Relaxed structures: P63/mmc BN(0001) on I4/mmm CaO2(001)

12 cells of BN(0001) on 6 of CaO2(001), with [11-20] along [120]; the film is strained by +2.9% and −4.0% in the plane and +0.3% along its normal. The learned potential PET-MAD placed the film on the substrate, for up to three pairs of terminations. DFT then relaxed up to 6 Å on each side of the interface, with the rest of the substrate held and the rest of the film rigid, and the same atoms of each slab alone.

The interface (72 B, 36 Ca, 72 N and 72 O atoms), relaxed in r2SCAN+rVV10:
252
Lattice="3.2731 6.5462 0 -6.5462 6.5462 0 0 0 51.2" pbc="T T F"
O -0.002 3.264 6.826
O -3.276 6.537 6.826
O -0.003 6.537 6.826
O -3.276 9.81 6.826
O -0.003 9.81 6.826
O -3.276 13.084 6.826
Ca -1.639 4.902 7.649
Ca 1.634 4.902 7.649
Ca -4.912 8.175 7.649
Ca -1.639 8.175 7.649
Ca 1.634 8.175 7.649
Ca -1.639 11.449 7.649
O 0 3.267 8.335
O -3.273 6.54 8.335
O 0 6.54 8.335
O -3.273 9.813 8.335
O 0 9.813 8.335
O -3.273 13.086 8.335
O -1.651 4.914 10.188
O 1.622 4.914 10.188
O -4.924 8.188 10.188
O -1.651 8.188 10.188
O 1.622 8.188 10.188
O -1.651 11.461 10.188
Ca -0.01 3.274 10.95
Ca -3.283 6.547 10.95
Ca -0.01 6.547 10.95
Ca 3.264 6.547 10.95
Ca -3.283 9.82 10.95
Ca -0.01 9.82 10.95
O -1.637 1.637 11.685
O -4.91 4.91 11.685
O -1.637 4.91 11.685
O 1.637 4.91 11.685
O -4.91 8.183 11.685
O -1.637 8.183 11.685
O 0 0 13.499
O -3.273 3.273 13.499
O 0 3.273 13.499
O -3.273 6.546 13.499
O 0 6.546 13.499
O -3.273 9.819 13.499
Ca -1.637 1.637 14.251
Ca -4.91 4.91 14.251
Ca -1.637 4.91 14.251
Ca 1.637 4.91 14.251
Ca -4.91 8.183 14.251
Ca -1.637 8.183 14.251
O 0 0 15.002
O -3.273 3.273 15.002
O 0 3.273 15.002
O -3.273 6.546 15.002
O 0 6.546 15.002
O -3.273 9.819 15.002
O -1.637 1.637 16.816
O -4.91 4.91 16.816
O -1.637 4.91 16.816
O 1.637 4.91 16.816
O -4.91 8.183 16.816
O -1.637 8.183 16.816
Ca 0 0 17.568
Ca -3.273 3.273 17.568
Ca 0 3.273 17.568
Ca -3.273 6.546 17.568
Ca 0 6.546 17.568
Ca -3.273 9.819 17.568
O -1.637 1.637 18.319
O -4.91 4.91 18.319
O -1.637 4.91 18.319
O 1.637 4.91 18.319
O -4.91 8.183 18.319
O -1.637 8.183 18.319
O 0 0 20.133
O -3.273 3.273 20.133
O 0 3.273 20.133
O -3.273 6.546 20.133
O 0 6.546 20.133
O -3.273 9.819 20.133
Ca -1.63 4.882 20.886
Ca 1.645 4.883 20.887
Ca -4.902 8.159 20.887
Ca -1.63 8.159 20.888
Ca 1.642 8.158 20.888
Ca -1.631 11.428 20.888
O 0.015 3.223 21.623
O -3.26 6.494 21.624
O 0.014 6.494 21.624
O -3.259 9.769 21.625
O 0.012 9.768 21.624
O -3.258 13.041 21.622
O -1.624 1.639 23.44
O -1.639 4.894 23.444
O 1.632 4.884 23.449
O -4.911 8.184 23.442
O -1.63 8.192 23.45
O -1.634 11.431 23.452
Ca 0.004 3.262 24.145
Ca -3.271 6.534 24.122
Ca 0.002 6.534 24.131
Ca -3.271 13.083 24.132
Ca -3.27 9.807 24.183
Ca 0 9.808 24.162
O -1.628 4.893 24.944
O 1.625 8.156 24.942
O -4.911 4.914 24.96
O 1.652 4.915 24.962
O -1.64 8.135 24.957
O -4.897 8.153 24.95
N 0.951 3.191 27.742
B -3.027 8.294 27.732
B -0.575 8.293 27.734
N -3.141 9.74 27.669
N -0.684 9.74 27.707
B -4.395 10.479 27.726
B -1.939 10.479 27.716
N -0.136 1.009 27.766
B -1.39 1.745 27.757
N -1.5 3.19 27.775
B -2.753 3.929 27.764
B -0.301 3.93 27.774
N -5.323 5.375 27.791
N -2.864 5.374 27.791
N -0.412 5.374 27.78
N 2.043 5.375 27.78
B -4.118 6.108 27.795
B -1.664 6.113 27.782
B 0.791 6.112 27.772
N -4.225 7.553 27.778
N -1.777 7.556 27.767
N 0.68 7.557 27.752
B -5.479 8.291 27.755
B -3.302 12.657 27.787
B -0.029 1.064 31.038
N -1.279 1.806 31.037
B 1.06 3.248 31.034
B -1.389 3.251 31.038
N -2.643 3.987 31.037
N -0.189 3.991 31.035
B -5.211 5.428 31.034
B -2.755 5.432 31.037
B -0.301 5.436 31.033
B 2.154 5.428 31.032
N -4.01 6.167 31.039
N -1.555 6.172 31.035
N 0.904 6.17 31.032
B -4.123 7.611 31.035
B -1.666 7.616 31.031
B 0.792 7.615 31.034
N -5.375 8.35 31.037
N -2.922 8.349 31.031
N -0.462 8.351 31.031
B -3.03 9.794 31.031
B -0.572 9.796 31.033
N -4.284 10.53 31.03
N -1.827 10.53 31.031
N -3.191 12.712 31.036
N -0.154 0.993 34.295
B -1.408 1.731 34.295
N -1.518 3.175 34.295
N 0.937 3.175 34.295
B -2.771 3.913 34.295
B -0.317 3.913 34.295
N -5.337 5.357 34.295
N -2.882 5.357 34.295
N -0.427 5.357 34.295
N 2.028 5.357 34.295
B -4.135 6.095 34.295
B -1.68 6.095 34.295
B 0.774 6.095 34.295
N -4.245 7.539 34.295
N -1.791 7.539 34.295
N 0.664 7.539 34.295
B -5.499 8.277 34.295
B -3.044 8.277 34.295
B -0.589 8.277 34.295
N -3.155 9.721 34.295
N -0.7 9.721 34.295
B -4.408 10.459 34.295
B -1.953 10.459 34.295
B -3.317 12.641 34.295
B -0.151 0.997 37.541
N -1.404 1.734 37.542
B -1.514 3.179 37.541
B 0.94 3.179 37.541
N -2.768 3.916 37.542
N -0.313 3.916 37.542
B -5.333 5.361 37.541
B -2.878 5.361 37.541
B -0.423 5.361 37.541
B 2.031 5.361 37.541
N -4.132 6.098 37.542
N -1.677 6.098 37.542
N 0.778 6.098 37.542
B -4.242 7.543 37.541
B -1.787 7.543 37.541
B 0.668 7.543 37.541
N -5.496 8.28 37.542
N -3.041 8.28 37.542
N -0.586 8.28 37.542
B -3.151 9.725 37.541
B -0.696 9.725 37.541
N -4.405 10.462 37.542
N -1.95 10.462 37.542
N -3.314 12.644 37.542
N -0.179 0.969 40.882
B -1.432 1.706 40.881
N -1.543 3.151 40.882
N 0.912 3.151 40.882
B -2.796 3.888 40.881
B -0.341 3.888 40.881
N -2.906 5.333 40.882
N -0.452 5.333 40.882
N 2.003 5.333 40.882
B -4.16 6.07 40.881
B -1.705 6.07 40.881
B 0.75 6.07 40.881
N -4.27 7.515 40.882
N -1.815 7.515 40.882
N 0.64 7.515 40.882
B -5.523 8.252 40.881
B -3.068 8.252 40.881
B -0.614 8.252 40.881
N -3.179 9.697 40.882
N -0.724 9.697 40.882
B -4.432 10.434 40.881
B -1.977 10.434 40.881
N -2.088 11.879 40.882
B -3.341 12.616 40.881
B -0.119 1.002 44.219
N -1.373 1.74 44.219
B -1.482 3.184 44.219
B 0.972 3.184 44.219
N -2.736 3.922 44.219
N -0.282 3.922 44.219
B -5.301 5.366 44.219
B -2.846 5.366 44.219
B -0.391 5.366 44.219
B 2.063 5.366 44.219
N -4.1 6.104 44.219
N -1.646 6.104 44.219
N 0.809 6.104 44.219
B -4.21 7.548 44.219
B -1.755 7.548 44.219
B 0.7 7.548 44.219
N -5.464 8.286 44.219
N -3.009 8.286 44.219
N -0.554 8.286 44.219
B -3.119 9.73 44.219
B -0.664 9.73 44.219
N -4.373 10.468 44.219
N -1.918 10.468 44.219
N -3.282 12.65 44.219

The strained slab of P63/mmc BN(0001) alone (72 B and 72 N atoms), relaxed in r2SCAN+rVV10:
144
Lattice="3.2731 6.5462 0 -6.5462 6.5462 0 0 0 30.24" pbc="T T F"
N -0.111 0.998 6.82
B -1.364 1.736 6.819
N -1.475 3.18 6.82
N 0.98 3.18 6.819
B -2.728 3.918 6.819
B -0.274 3.917 6.819
N -5.293 5.363 6.819
N -2.839 5.363 6.819
N -0.384 5.362 6.819
N 2.071 5.362 6.819
B -4.092 6.1 6.819
B -1.637 6.1 6.818
B 0.817 6.1 6.819
N -4.202 7.545 6.819
N -1.747 7.545 6.819
N 0.708 7.544 6.819
B -5.456 8.282 6.819
B -3 8.283 6.819
B -0.546 8.282 6.819
N -3.111 9.727 6.819
N -0.656 9.727 6.819
B -4.365 10.463 6.819
B -1.91 10.465 6.819
B -3.274 12.646 6.819
B -0.08 1.027 10.155
N -1.333 1.764 10.154
B -1.443 3.209 10.155
B 1.011 3.209 10.155
N -2.697 3.946 10.154
N -0.242 3.946 10.154
B -5.262 5.391 10.155
B -2.807 5.391 10.155
B -0.352 5.391 10.155
B 2.103 5.391 10.155
N -4.06 6.128 10.154
N -1.606 6.129 10.154
N 0.849 6.128 10.154
B -4.171 7.573 10.155
B -1.716 7.573 10.155
B 0.739 7.573 10.155
N -5.424 8.311 10.154
N -2.97 8.311 10.154
N -0.515 8.311 10.154
B -3.08 9.755 10.155
B -0.625 9.755 10.155
N -4.333 10.493 10.154
N -1.879 10.493 10.154
N -3.242 12.675 10.154
N -0.103 1.016 13.497
B -1.356 1.753 13.497
N -1.466 3.198 13.497
N 0.988 3.198 13.497
B -2.72 3.935 13.497
B -0.265 3.935 13.497
N -5.285 5.38 13.497
N -2.83 5.38 13.497
N -0.375 5.38 13.497
N 2.079 5.38 13.497
B -4.084 6.117 13.497
B -1.629 6.117 13.497
B 0.826 6.117 13.497
N -4.194 7.562 13.497
N -1.739 7.562 13.497
N 0.716 7.562 13.497
B -5.447 8.3 13.497
B -2.993 8.3 13.497
B -0.538 8.3 13.497
N -3.103 9.744 13.497
N -0.648 9.744 13.497
B -4.356 10.482 13.497
B -1.902 10.482 13.497
B -3.265 12.664 13.497
B -0.099 1.019 16.744
N -1.353 1.757 16.745
B -1.463 3.201 16.744
B 0.992 3.201 16.744
N -2.717 3.939 16.745
N -0.262 3.939 16.745
B -5.282 5.383 16.744
B -2.827 5.383 16.744
B -0.372 5.383 16.744
B 2.083 5.383 16.744
N -4.08 6.121 16.745
N -1.626 6.121 16.745
N 0.829 6.121 16.745
B -4.191 7.565 16.744
B -1.736 7.565 16.744
B 0.719 7.565 16.744
N -5.444 8.303 16.745
N -2.989 8.303 16.745
N -0.534 8.303 16.745
B -3.099 9.748 16.744
B -0.645 9.748 16.744
N -4.353 10.485 16.745
N -1.898 10.485 16.745
N -3.262 12.667 16.745
N -0.127 0.991 20.084
B -1.38 1.729 20.083
N -1.491 3.173 20.084
N 0.964 3.173 20.084
B -2.744 3.911 20.083
B -0.289 3.911 20.083
N -5.31 5.355 20.084
N -2.855 5.355 20.084
N -0.4 5.355 20.084
N 2.055 5.355 20.084
B -4.108 6.093 20.083
B -1.653 6.093 20.083
B 0.802 6.093 20.083
N -4.219 7.537 20.084
N -1.764 7.537 20.084
N 0.691 7.537 20.084
B -5.472 8.275 20.083
B -3.017 8.275 20.083
B -0.562 8.275 20.083
N -3.128 9.72 20.084
N -0.673 9.72 20.084
B -4.381 10.457 20.083
B -1.926 10.457 20.083
B -3.29 12.639 20.083
B -0.067 1.025 23.422
N -1.321 1.762 23.421
B -1.431 3.207 23.422
B 1.024 3.207 23.422
N -2.685 3.944 23.421
N -0.23 3.944 23.421
B -5.25 5.389 23.422
B -2.795 5.389 23.422
B -0.34 5.389 23.422
B 2.115 5.389 23.422
N -4.049 6.127 23.421
N -1.594 6.127 23.421
N 0.861 6.127 23.421
B -4.159 7.571 23.422
B -1.704 7.571 23.422
B 0.751 7.571 23.422
N -5.413 8.309 23.421
N -2.958 8.309 23.421
N -0.503 8.309 23.421
B -3.067 9.753 23.422
B -0.613 9.753 23.422
N -4.322 10.491 23.421
N -1.867 10.491 23.421
N -3.231 12.673 23.421
